Relaxed structures from a DFT study of gaseous Sn(NHMe)(NEtMe); name: (ethylmethylamido)(methylamido)tin

They can include metastable forms and fragments. An ion may have rearranged or come apart. Learned potentials proposed many of the starting structures.

The neutral form of Sn(NHMe)(NEtMe) (4 C, 12 H, 2 N and 1 Sn atoms, singlet), relaxed in ωB97X-D3(BJ):
19
pbc="F F F"
Sn -1.606 0.842 0.634
C -2.963 -0.822 -1.575
N -1.72 -0.406 -0.95
H -3.03 -0.518 -2.637
H -3.817 -0.356 -1.055
H -3.117 -1.916 -1.531
H -0.905 -0.818 -1.381
C 1.797 -1.089 0.235
C 1.343 0.303 -0.211
N 0.417 0.941 0.71
C 1.061 1.604 1.828
H 2.283 -1.051 1.223
H 2.518 -1.522 -0.479
H 0.934 -1.769 0.311
H 0.874 0.236 -1.207
H 2.228 0.956 -0.344
H 1.747 2.404 1.488
H 0.307 2.071 2.484
H 1.651 0.909 2.457

The cation of Sn(NHMe)(NEtMe) (4 C, 12 H, 2 N and 1 Sn atoms, charge +1, doublet), relaxed in ωB97X-D3(BJ):
19
pbc="F F F"
Sn 0.34 2.149 -0.303
C -1.649 0.093 -1.669
N -0.979 1.387 -1.566
H -1.345 -0.447 -2.581
H -2.744 0.211 -1.688
H -1.397 -0.537 -0.804
H -1.237 2.001 -2.331
C 2.056 -0.622 -0.39
C 1.127 -0.82 0.797
N 0.2 0.275 0.959
C -0.706 0.203 2.074
H 1.488 -0.523 -1.329
H 2.7 0.264 -0.255
H 2.725 -1.487 -0.501
H 0.53 -1.748 0.693
H 1.688 -0.939 1.745
H -1.49 0.969 1.994
H -1.165 -0.798 2.141
H -0.143 0.368 3.013

The anion of Sn(NHMe)(NEtMe) (4 C, 12 H, 2 N and 1 Sn atoms, charge -1, doublet), relaxed in ωB97X-D3(BJ):
19
pbc="F F F"
Sn -1.836 -0.922 1.226
C -2.163 1.001 -1.18
N -2.297 -0.388 -0.777
H -2.194 1.129 -2.284
H -1.184 1.378 -0.84
H -2.927 1.689 -0.751
H -3.201 -0.752 -1.055
C 1.906 0.285 -0.767
C 0.885 -0.737 -0.245
N 0.188 -0.32 0.949
C 1.018 -0.343 2.125
H 1.408 1.247 -0.973
H 2.381 -0.068 -1.701
H 2.711 0.473 -0.035
H 1.417 -1.71 -0.087
H 0.133 -0.917 -1.031
H 1.826 0.421 2.11
H 0.408 -0.136 3.022
H 1.522 -1.329 2.29

The neutral form of Sn(NHMe) (1 C, 4 H, 1 N and 1 Sn atoms, doublet), relaxed in ωB97X-D3(BJ):
7
pbc="F F F"
Sn 0.293 0.147 2.47
C 0.176 0.178 -0.645
N -0.339 -0.318 0.622
H 0.566 -0.63 -1.275
H 0.997 0.874 -0.454
H -0.589 0.715 -1.219
H -1.104 -0.966 0.501

The cation of Sn(NHMe) (1 C, 4 H, 1 N and 1 Sn atoms, charge +1, singlet), relaxed in ωB97X-D3(BJ):
7
pbc="F F F"
Sn 0.317 0.157 2.395
C 0.181 0.187 -0.637
N -0.355 -0.337 0.631
H 0.568 -0.626 -1.253
H 1.002 0.885 -0.444
H -0.594 0.722 -1.188
H -1.12 -0.988 0.496

The anion of Sn(NHMe) (1 C, 4 H, 1 N and 1 Sn atoms, charge -1, triplet), relaxed in ωB97X-D3(BJ):
7
pbc="F F F"
Sn -0.026 0.454 2.448
C 0.195 0.147 -0.624
N -0.096 -0.592 0.588
H 0.302 -0.514 -1.502
H 1.151 0.67 -0.505
H -0.551 0.921 -0.889
H -0.975 -1.087 0.486
